Relaxed structures from a DFT study of interstitial O at the 1/2⟨110⟩ 60° dislocation in Rh (Fm-3m)

They can include metastable forms and reference structures, such as a clean host or a free molecule. Learned potentials proposed many of the starting structures, and made any amorphous part.

The defect in the dipole's cell (ORh630), relaxed in PBEsol with the first 420 atoms held:
631
Lattice="40.6923 0 -0.6684 1.2043 26.2167 0.6924 0 0 8.0214" pbc="T T T"
Rh 39.639 9.877 -0.299
Rh 38.204 7.618 -0.202
Rh 35.098 9.699 -0.171
Rh 36.579 11.949 -0.233
Rh 33.527 14.043 -0.163
Rh 33.828 0.95 -0.06
Rh 30.61 3.037 -0.112
Rh 35.337 3.162 -0.056
Rh 27.461 5.187 -0.125
Rh 32.133 5.243 -0.098
Rh 36.815 5.379 -0.078
Rh 24.398 7.395 -0.107
Rh 29.011 7.377 -0.102
Rh 19.806 7.525 -0.113
Rh 33.62 7.463 -0.122
Rh 25.966 9.565 -0.075
Rh 30.534 9.587 -0.102
Rh 21.406 9.667 -0.066
Rh 32.038 11.811 -0.119
Rh 38.6 1.124 0.007
Rh 40.088 3.338 0.003
Rh 2.021 7.829 0.24
Rh 0.868 5.543 0.703
Rh 35.343 20.712 0.672
Rh 36.815 22.917 0.705
Rh 38.303 25.131 0.701
Rh 2.701 1.299 0.774
Rh 40.088 20.876 0.786
Rh 41.566 23.092 0.764
Rh 7.524 1.367 0.937
Rh 4.237 3.482 0.891
Rh 40.325 14.306 0.942
Rh 38.699 18.637 0.91
Rh 12.33 1.321 1.006
Rh 9.119 3.534 1.036
Rh 40.47 7.722 1.049
Rh 38.845 12.043 1.031
Rh 37.264 16.377 1.008
Rh 13.991 3.427 1.091
Rh 5.761 5.64 1.101
Rh 37.373 9.78 1.11
Rh 35.793 14.118 1.095
Rh 29.797 5.202 1.227
Rh 20.435 5.313 1.179
Rh 34.471 5.305 1.249
Rh 15.682 5.508 1.171
Rh 10.679 5.668 1.161
Rh 22.096 7.448 1.227
Rh 26.704 7.371 1.234
Rh 31.317 7.41 1.23
Rh 35.918 7.533 1.186
Rh 17.535 7.624 1.223
Rh 13.092 7.872 1.235
Rh 32.817 9.634 1.207
Rh 34.31 11.87 1.167
Rh 36.211 1.033 1.312
Rh 32.972 3.09 1.255
Rh 37.709 3.246 1.306
Rh 39.172 5.462 1.281
Rh 8.712 7.89 1.279
Rh 23.683 9.601 1.267
Rh 28.251 9.561 1.252
Rh 19.139 9.757 1.275
Rh 14.644 9.988 1.295
Rh 10.167 10.113 1.344
Rh 16.198 12.118 1.341
Rh 4.257 7.856 1.431
Rh 5.706 10.07 1.444
Rh 7.198 12.293 1.428
Rh 11.697 12.292 1.371
Rh 13.247 14.443 1.402
Rh 8.709 14.504 1.432
Rh 2.382 25.305 1.436
Rh 2.685 12.212 1.54
Rh 4.172 14.444 1.496
Rh 1.112 16.556 1.548
Rh 5.676 16.668 1.478
Rh 10.244 16.691 1.451
Rh 2.59 18.792 1.498
Rh 7.199 18.879 1.478
Rh 11.812 18.861 1.483
Rh 4.077 21.012 1.474
Rh 13.427 21.012 1.526
Rh 8.749 21.069 1.501
Rh 5.6 23.218 1.488
Rh 7.151 25.407 1.544
Rh 1.209 9.975 1.613
Rh 10.326 23.24 1.551
Rh 11.919 25.398 1.622
Rh 35.906 25.035 1.999
Rh 0.304 1.219 2.051
Rh 1.797 3.434 2.077
Rh 37.731 20.793 2.1
Rh 39.194 23.009 2.075
Rh 40.692 25.222 2.07
Rh 5.11 1.342 2.204
Rh 40.986 18.722 2.196
Rh 9.931 1.367 2.315
Rh 6.673 3.512 2.323
Rh 3.327 5.594 2.303
Rh 41.111 12.137 2.288
Rh 39.531 16.474 2.272
Rh 36.434 18.532 2.334
Rh 14.732 1.227 2.363
Rh 16.392 3.313 2.441
Rh 11.568 3.517 2.406
Rh 39.639 9.877 2.374
Rh 36.579 11.949 2.441
Rh 38.059 14.212 2.351
Rh 35.003 16.28 2.438
Rh 27.461 5.187 2.549
Rh 18.073 5.403 2.511
Rh 13.223 5.612 2.504
Rh 8.193 5.663 2.482
Rh 38.204 7.618 2.472
Rh 35.098 9.699 2.502
Rh 33.527 14.043 2.511
Rh 33.828 0.95 2.613
Rh 30.61 3.037 2.562
Rh 35.337 3.162 2.617
Rh 32.133 5.243 2.576
Rh 36.815 5.379 2.596
Rh 24.398 7.395 2.567
Rh 29.011 7.377 2.572
Rh 19.806 7.525 2.561
Rh 33.62 7.463 2.552
Rh 15.296 7.746 2.563
Rh 10.905 7.923 2.589
Rh 25.966 9.565 2.599
Rh 30.534 9.587 2.572
Rh 21.406 9.667 2.608
Rh 16.886 9.868 2.619
Rh 32.038 11.811 2.554
Rh 38.6 1.124 2.681
Rh 40.088 3.338 2.677
Rh 6.492 7.859 2.666
Rh 7.936 10.096 2.723
Rh 12.404 10.082 2.652
Rh 18.446 12.002 2.666
Rh 13.949 12.223 2.691
Rh 9.446 12.31 2.731
Rh 15.511 14.36 2.73
Rh 4.946 12.263 2.812
Rh 6.442 14.485 2.795
Rh 10.978 14.492 2.751
Rh 3.393 16.621 2.843
Rh 7.96 16.694 2.798
Rh 12.528 16.655 2.783
Rh 4.893 18.845 2.82
Rh 9.506 18.885 2.816
Rh 1.739 20.95 2.801
Rh 6.413 21.054 2.822
Rh 3.238 23.165 2.794
Rh 4.764 25.371 2.82
Rh 2.021 7.829 2.913
Rh 3.464 10.04 2.855
Rh 1.901 14.385 2.884
Rh 11.086 21.055 2.852
Rh 7.963 23.243 2.859
Rh 12.687 23.206 2.908
Rh 9.538 25.418 2.928
Rh 14.3 25.339 2.979
Rh 35.343 20.712 3.346
Rh 2.701 1.299 3.447
Rh 0.868 5.543 3.376
Rh 36.815 22.917 3.379
Rh 41.566 23.092 3.438
Rh 38.303 25.131 3.375
Rh 40.088 20.876 3.459
Rh 7.524 1.367 3.611
Rh 4.237 3.482 3.565
Rh 40.325 14.306 3.616
Rh 38.699 18.637 3.584
Rh 12.33 1.321 3.679
Rh 9.119 3.534 3.71
Rh 40.47 7.722 3.722
Rh 38.845 12.043 3.705
Rh 37.264 16.377 3.682
Rh 13.991 3.427 3.765
Rh 15.682 5.508 3.845
Rh 5.761 5.64 3.775
Rh 10.679 5.668 3.835
Rh 37.373 9.78 3.784
Rh 34.31 11.87 3.84
Rh 35.793 14.118 3.769
Rh 32.972 3.09 3.929
Rh 29.797 5.202 3.901
Rh 20.435 5.313 3.852
Rh 34.471 5.305 3.923
Rh 22.096 7.448 3.901
Rh 26.704 7.371 3.908
Rh 31.317 7.41 3.904
Rh 35.918 7.533 3.86
Rh 17.535 7.624 3.897
Rh 13.092 7.872 3.909
Rh 23.683 9.601 3.941
Rh 28.251 9.561 3.926
Rh 32.817 9.634 3.881
Rh 19.139 9.757 3.949
Rh 36.211 1.033 3.985
Rh 37.709 3.246 3.98
Rh 39.172 5.462 3.955
Rh 8.712 7.89 3.953
Rh 14.644 9.988 3.969
Rh 10.167 10.113 4.018
Rh 16.198 12.118 4.015
Rh 11.697 12.292 4.044
Rh 4.257 7.856 4.105
Rh 5.706 10.07 4.117
Rh 7.198 12.293 4.102
Rh 13.247 14.443 4.076
Rh 8.709 14.504 4.106
Rh 10.244 16.691 4.125
Rh 4.077 21.012 4.148
Rh 2.382 25.305 4.11
Rh 2.685 12.212 4.213
Rh 4.172 14.444 4.17
Rh 1.112 16.556 4.222
Rh 5.676 16.668 4.152
Rh 2.59 18.792 4.172
Rh 7.199 18.879 4.152
Rh 11.812 18.861 4.156
Rh 13.427 21.012 4.2
Rh 8.749 21.069 4.175
Rh 5.6 23.218 4.161
Rh 10.326 23.24 4.225
Rh 7.151 25.407 4.217
Rh 1.209 9.975 4.286
Rh 11.919 25.398 4.295
Rh 0.304 1.219 4.725
Rh 39.194 23.009 4.749
Rh 35.906 25.035 4.672
Rh 40.692 25.222 4.744
Rh 1.797 3.434 4.751
Rh 37.731 20.793 4.774
Rh 5.11 1.342 4.877
Rh 39.531 16.474 4.946
Rh 40.986 18.722 4.87
Rh 14.732 1.227 5.036
Rh 9.931 1.367 4.989
Rh 6.672 3.512 4.996
Rh 3.327 5.594 4.977
Rh 39.639 9.877 5.048
Rh 41.111 12.137 4.962
Rh 38.059 14.212 5.025
Rh 36.434 18.532 5.008
Rh 16.392 3.313 5.115
Rh 11.568 3.517 5.079
Rh 38.204 7.618 5.146
Rh 36.579 11.949 5.114
Rh 35.003 16.28 5.112
Rh 30.61 3.037 5.236
Rh 27.461 5.187 5.223
Rh 32.133 5.243 5.25
Rh 18.073 5.403 5.184
Rh 13.223 5.612 5.177
Rh 8.193 5.663 5.156
Rh 24.398 7.395 5.241
Rh 29.011 7.377 5.246
Rh 19.806 7.525 5.234
Rh 33.62 7.463 5.226
Rh 15.296 7.746 5.237
Rh 30.534 9.587 5.246
Rh 35.098 9.699 5.176
Rh 32.038 11.811 5.228
Rh 33.527 14.043 5.185
Rh 33.828 0.95 5.287
Rh 35.337 3.162 5.291
Rh 40.088 3.338 5.35
Rh 36.815 5.379 5.27
Rh 6.492 7.859 5.34
Rh 10.905 7.923 5.263
Rh 25.966 9.565 5.272
Rh 21.406 9.667 5.282
Rh 16.886 9.868 5.293
Rh 12.404 10.082 5.325
Rh 18.446 12.002 5.34
Rh 38.6 1.124 5.354
Rh 7.936 10.096 5.397
Rh 13.949 12.223 5.365
Rh 9.446 12.31 5.404
Rh 15.511 14.36 5.403
Rh 10.978 14.492 5.425
Rh 3.464 10.04 5.529
Rh 4.946 12.263 5.486
Rh 6.442 14.485 5.469
Rh 3.393 16.621 5.517
Rh 7.96 16.694 5.472
Rh 12.528 16.655 5.456
Rh 4.893 18.845 5.494
Rh 9.506 18.885 5.49
Rh 1.739 20.95 5.475
Rh 6.413 21.054 5.496
Rh 11.086 21.055 5.526
Rh 3.238 23.165 5.468
Rh 7.963 23.243 5.533
Rh 4.764 25.371 5.494
Rh 2.021 7.829 5.587
Rh 1.901 14.385 5.557
Rh 12.687 23.206 5.582
Rh 9.538 25.418 5.602
Rh 14.3 25.339 5.653
Rh 0.868 5.543 6.05
Rh 35.343 20.712 6.02
Rh 38.303 25.131 6.049
Rh 2.701 1.299 6.121
Rh 40.088 20.876 6.133
Rh 36.815 22.917 6.052
Rh 41.566 23.092 6.112
Rh 4.237 3.482 6.239
Rh 7.524 1.367 6.284
Rh 40.325 14.306 6.29
Rh 38.699 18.637 6.258
Rh 12.33 1.321 6.353
Rh 13.991 3.427 6.438
Rh 9.119 3.534 6.383
Rh 5.761 5.64 6.449
Rh 40.47 7.722 6.396
Rh 38.845 12.043 6.378
Rh 35.793 14.118 6.442
Rh 37.264 16.377 6.356
Rh 20.435 5.313 6.526
Rh 15.682 5.508 6.518
Rh 10.679 5.668 6.509
Rh 35.918 7.533 6.533
Rh 37.373 9.78 6.457
Rh 34.31 11.87 6.514
Rh 32.972 3.09 6.603
Rh 29.797 5.202 6.575
Rh 34.471 5.305 6.596
Rh 39.172 5.462 6.629
Rh 22.096 7.448 6.574
Rh 26.704 7.371 6.581
Rh 31.317 7.41 6.577
Rh 17.535 7.624 6.571
Rh 8.712 7.89 6.627
Rh 13.092 7.872 6.583
Rh 23.683 9.601 6.614
Rh 28.251 9.561 6.599
Rh 32.817 9.634 6.554
Rh 19.139 9.757 6.622
Rh 14.644 9.988 6.643
Rh 36.211 1.033 6.659
Rh 37.709 3.246 6.654
Rh 10.167 10.113 6.691
Rh 16.198 12.118 6.689
Rh 11.697 12.292 6.718
Rh 4.257 7.856 6.778
Rh 5.706 10.071 6.791
Rh 7.198 12.293 6.775
Rh 4.172 14.444 6.843
Rh 13.247 14.443 6.75
Rh 8.709 14.504 6.78
Rh 5.676 16.668 6.826
Rh 10.244 16.691 6.799
Rh 2.59 18.792 6.846
Rh 7.199 18.879 6.826
Rh 11.812 18.861 6.83
Rh 4.077 21.012 6.821
Rh 8.749 21.069 6.848
Rh 5.6 23.218 6.835
Rh 2.382 25.305 6.784
Rh 2.685 12.212 6.887
Rh 1.112 16.556 6.895
Rh 13.427 21.012 6.874
Rh 10.326 23.24 6.898
Rh 7.151 25.407 6.891
Rh 1.209 9.975 6.96
Rh 11.919 25.398 6.969
Rh 35.906 25.035 7.346
Rh 0.304 1.219 7.398
Rh 1.797 3.434 7.424
Rh 37.731 20.793 7.447
Rh 39.194 23.009 7.422
Rh 40.692 25.222 7.417
Rh 40.986 18.722 7.544
Rh 5.11 1.342 7.551
Rh 41.111 12.137 7.635
Rh 39.531 16.474 7.62
Rh 14.732 1.227 7.71
Rh 9.931 1.367 7.662
Rh 6.672 3.512 7.67
Rh 3.327 5.594 7.651
Rh 38.059 14.212 7.698
Rh 36.434 18.532 7.681
Rh 16.392 3.313 7.788
Rh 11.568 3.517 7.753
Rh 8.193 5.663 7.829
Rh 35.003 16.28 7.785
Rh 18.073 5.403 7.858
Rh 13.223 5.612 7.851
Rh 15.296 7.746 7.911
Rh 10.905 7.924 7.936
Rh 6.492 7.859 8.014
Rh 16.886 9.868 7.967
Rh 12.404 10.082 7.999
Rh 18.446 12.002 8.014
Rh 13.949 12.223 8.038
Rh 7.936 10.096 8.07
Rh 9.446 12.31 8.078
Rh 15.511 14.36 8.078
Rh 6.442 14.485 8.143
Rh 10.978 14.492 8.1
Rh 7.96 16.694 8.146
Rh 12.528 16.655 8.131
Rh 1.739 20.95 8.149
Rh 3.238 23.165 8.142
Rh 3.464 10.04 8.202
Rh 4.946 12.263 8.16
Rh 1.901 14.385 8.232
Rh 3.393 16.621 8.191
Rh 4.893 18.845 8.168
Rh 9.506 18.885 8.164
Rh 6.413 21.054 8.171
Rh 11.086 21.055 8.2
Rh 7.963 23.243 8.207
Rh 4.764 25.371 8.168
Rh 12.687 23.206 8.256
Rh 14.3 25.339 8.327
Rh 9.538 25.418 8.276
Rh 19.521 1.011 -0.279
Rh 24.295 0.859 -0.232
Rh 29.069 0.856 -0.158
Rh 25.886 3.016 -0.169
Rh 21.158 3.114 -0.206
Rh 22.783 5.243 -0.148
Rh 27.503 11.745 -0.058
Rh 29.015 13.957 -0.054
Rh 22.963 11.81 -0.028
Rh 24.514 13.954 0.003
Rh 26.046 16.123 0.031
Rh 23.128 18.359 0.131
Rh 27.515 18.364 0.089
Rh 20.406 20.751 0.23
Rh 25.761 20.536 0.284
Rh 30.489 20.615 0.298
Rh 22.198 22.831 0.296
Rh 27.192 22.75 0.375
Rh 23.878 24.949 0.396
Rh 32.001 22.778 0.508
Rh 28.718 24.907 0.458
Rh 33.518 24.962 0.608
Rh 17.128 1.121 1.042
Rh 26.677 0.838 1.133
Rh 21.91 0.919 1.085
Rh 23.524 3.048 1.148
Rh 18.78 3.207 1.116
Rh 34.193 18.424 1.129
Rh 31.451 0.889 1.233
Rh 28.247 3.013 1.195
Rh 25.124 5.201 1.2
Rh 31.267 13.988 1.235
Rh 32.749 16.21 1.19
Rh 25.234 11.758 1.296
Rh 29.77 11.768 1.253
Rh 20.699 11.893 1.319
Rh 26.767 13.935 1.317
Rh 28.277 16.15 1.32
Rh 22.26 14.027 1.356
Rh 17.764 14.254 1.383
Rh 23.805 16.155 1.397
Rh 19.323 16.389 1.429
Rh 14.804 16.587 1.442
Rh 29.727 18.387 1.375
Rh 25.304 18.298 1.45
Rh 20.917 18.517 1.482
Rh 16.398 18.73 1.489
Rh 22.908 20.624 1.549
Rh 28.092 20.59 1.588
Rh 18.09 20.855 1.55
Rh 19.796 22.952 1.611
Rh 15.047 23.144 1.586
Rh 24.638 22.716 1.675
Rh 21.474 25.033 1.694
Rh 16.683 25.251 1.659
Rh 32.925 20.661 1.781
Rh 29.579 22.747 1.757
Rh 26.289 24.88 1.752
Rh 31.116 24.92 1.863
Rh 34.428 22.829 1.975
Rh 24.295 0.852 2.439
Rh 19.523 1.012 2.395
Rh 29.063 0.851 2.515
Rh 25.885 3.015 2.504
Rh 21.154 3.122 2.468
Rh 22.784 5.244 2.526
Rh 27.504 11.744 2.616
Rh 22.963 11.809 2.646
Rh 29.015 13.956 2.618
Rh 30.508 16.177 2.601
Rh 31.962 18.386 2.603
Rh 24.513 13.949 2.677
Rh 20.011 14.138 2.707
Rh 26.047 16.12 2.699
Rh 21.563 16.264 2.751
Rh 17.07 16.497 2.774
Rh 23.12 18.368 2.805
Rh 27.5 18.364 2.76
Rh 18.671 18.63 2.824
Rh 14.108 18.805 2.823
Rh 25.586 20.56 2.879
Rh 20.468 20.753 2.879
Rh 15.745 20.943 2.872
Rh 17.416 23.057 2.936
Rh 30.533 20.612 2.969
Rh 27.11 22.714 3.039
Rh 22.213 22.823 2.963
Rh 19.075 25.146 3.01
Rh 23.883 24.925 3.06
Rh 28.697 24.887 3.131
Rh 32.005 22.783 3.182
Rh 33.521 24.963 3.281
Rh 21.911 0.918 3.75
Rh 17.128 1.121 3.716
Rh 26.674 0.836 3.805
Rh 23.523 3.049 3.82
Rh 18.78 3.207 3.79
Rh 34.192 18.426 3.804
Rh 31.452 0.89 3.906
Rh 28.247 3.013 3.868
Rh 25.124 5.201 3.873
Rh 29.77 11.768 3.927
Rh 31.267 13.989 3.909
Rh 32.749 16.21 3.865
Rh 25.234 11.758 3.971
Rh 20.699 11.894 3.993
Rh 26.766 13.936 3.99
Rh 22.259 14.028 4.031
Rh 28.278 16.151 3.993
Rh 29.73 18.389 4.04
Rh 17.764 14.253 4.057
Rh 23.805 16.154 4.066
Rh 19.322 16.388 4.101
Rh 14.804 16.587 4.115
Rh 25.303 18.29 4.114
Rh 20.916 18.516 4.155
Rh 16.398 18.73 4.161
Rh 22.895 20.616 4.208
Rh 28.109 20.589 4.236
Rh 18.091 20.854 4.204
Rh 24.65 22.701 4.332
Rh 19.797 22.953 4.281
Rh 15.047 23.144 4.261
Rh 16.683 25.251 4.333
Rh 29.583 22.75 4.419
Rh 26.287 24.877 4.43
Rh 21.472 25.034 4.362
Rh 32.918 20.664 4.457
Rh 31.119 24.921 4.534
Rh 34.427 22.828 4.649
Rh 24.294 0.859 5.111
Rh 19.521 1.011 5.069
Rh 21.157 3.115 5.14
Rh 29.068 0.855 5.188
Rh 25.886 3.016 5.178
Rh 22.784 5.243 5.199
Rh 27.503 11.746 5.29
Rh 22.963 11.81 5.32
Rh 29.015 13.958 5.292
Rh 30.506 16.179 5.275
Rh 31.961 18.39 5.278
Rh 24.513 13.953 5.35
Rh 20.011 14.139 5.383
Rh 26.047 16.119 5.368
Rh 21.561 16.257 5.425
Rh 17.069 16.497 5.447
Rh 27.517 18.359 5.425
Rh 23.123 18.364 5.481
Rh 18.664 18.629 5.495
Rh 14.11 18.806 5.497
Rh 25.77 20.494 5.47
Rh 20.404 20.747 5.531
Rh 15.759 20.943 5.545
Rh 30.496 20.615 5.639
Rh 22.2 22.832 5.626
Rh 17.416 23.056 5.609
Rh 27.164 22.735 5.717
Rh 23.869 24.949 5.72
Rh 19.072 25.146 5.683
Rh 28.716 24.904 5.804
Rh 32.003 22.78 5.855
Rh 33.519 24.963 5.953
Rh 21.907 0.922 6.427
Rh 17.129 1.12 6.389
Rh 26.686 0.85 6.48
Rh 23.525 3.049 6.495
Rh 28.252 3.019 6.542
Rh 18.781 3.207 6.464
Rh 25.124 5.201 6.547
Rh 32.748 16.211 6.538
Rh 34.191 18.426 6.478
Rh 31.454 0.891 6.581
Rh 25.234 11.759 6.644
Rh 29.77 11.769 6.601
Rh 31.266 13.989 6.583
Rh 20.698 11.893 6.666
Rh 26.767 13.935 6.665
Rh 22.26 14.025 6.704
Rh 17.761 14.247 6.73
Rh 23.806 16.157 6.74
Rh 28.273 16.155 6.669
Rh 29.735 18.384 6.717
Rh 19.317 16.383 6.775
Rh 14.804 16.587 6.789
Rh 25.327 18.273 6.79
Rh 20.9 18.508 6.832
Rh 16.395 18.728 6.836
Rh 22.586 20.536 6.884
Rh 28.13 20.594 6.924
Rh 18.091 20.854 6.887
O 24.488 20.974 6.884
Rh 15.048 23.143 6.934
Rh 24.669 22.903 7.031
Rh 19.803 22.952 6.956
Rh 21.474 25.029 7.039
Rh 16.684 25.251 7.007
Rh 32.905 20.661 7.127
Rh 29.591 22.762 7.098
Rh 26.322 24.909 7.105
Rh 31.125 24.924 7.21
Rh 34.422 22.826 7.323
Rh 30.506 16.178 7.949
Rh 31.96 18.388 7.954
Rh 20.011 14.139 8.055
Rh 21.561 16.255 8.098
Rh 17.069 16.497 8.121
Rh 18.663 18.629 8.175
Rh 14.11 18.806 8.171
Rh 15.758 20.943 8.22
Rh 17.417 23.056 8.283
Rh 19.073 25.146 8.359
